Relaxed crystal structures

MgRu4Sn3 (I4/mmm), relaxed in r2SCAN:
{"group": "I4/mmm", "cell": {"a": 4.489, "c": 12.656}, "sites": [["Mg", "2a", 0, 0, 0], ["Ru", "8g", 0, 0.5, 0.1274], ["Sn", "2b", 0, 0, 0.5], ["Sn", "4e", 0, 0, 0.2451]]}

Ru2Sn3 (I-42m), relaxed in r2SCAN:
{"group": "I-42m", "cell": {"a": 6.801, "c": 10.077}, "sites": [["Ru", "8i", 0.1519, 0.1519, 0.4152], ["Sn", "4c", 0, 0.5, 0], ["Sn", "8i", 0.1732, 0.1732, 0.7264]]}

YRuSn2 (Cmcm), relaxed in r2SCAN:
{"group": "Cmcm", "cell": {"a": 4.334, "b": 10.727, "c": 7.456}, "sites": [["Y", "4c", 0, 0.0713, 0.25], ["Ru", "4c", 0, 0.7897, 0.25], ["Sn", "8f", 0, 0.3583, 0.0464]]}

Ta2Ru3Sn2 (R3m), relaxed in r2SCAN:
{"group": "R3m", "cell": {"a": 4.432, "c": 21.525}, "sites": [["Ta", "3a", 0, 0, 0], ["Ta", "3a", 0, 0, 0.494], ["Ru", "3a", 0, 0, 0.124], ["Ru", "3a", 0, 0, 0.6199], ["Ru", "3a", 0, 0, 0.8724], ["Sn", "3a", 0, 0, 0.2542], ["Sn", "3a", 0, 0, 0.743]]}

Ti2Ru3Sn2 (R3m), relaxed in r2SCAN:
{"group": "R3m", "cell": {"a": 4.417, "c": 21.123}, "sites": [["Ti", "3a", 0, 0, 0], ["Ti", "3a", 0, 0, 0.4924], ["Ru", "3a", 0, 0, 0.1244], ["Ru", "3a", 0, 0, 0.618], ["Ru", "3a", 0, 0, 0.8722], ["Sn", "3a", 0, 0, 0.2545], ["Sn", "3a", 0, 0, 0.7435]]}

La3Ru2Sn3 (Cmcm), relaxed in r2SCAN:
{"group": "Cmcm", "cell": {"a": 4.623, "b": 11.802, "c": 15.47}, "sites": [["La", "8f", 0, 0.4079, 0.1093], ["La", "4c", 0, 0.1336, 0.25], ["Ru", "8f", 0, 0.7207, 0.0822], ["Sn", "8f", 0, 0.123, 0.0431], ["Sn", "4c", 0, 0.8242, 0.25]]}

MgRuSn2 (Fm-3m), relaxed in r2SCAN:
{"group": "Fm-3m", "cell": {"a": 6.689}, "sites": [["Ru", "4a", 0, 0, 0], ["Mg", "4b", 0.5, 0.5, 0.5], ["Sn", "8c", 0.25, 0.25, 0.25]]}
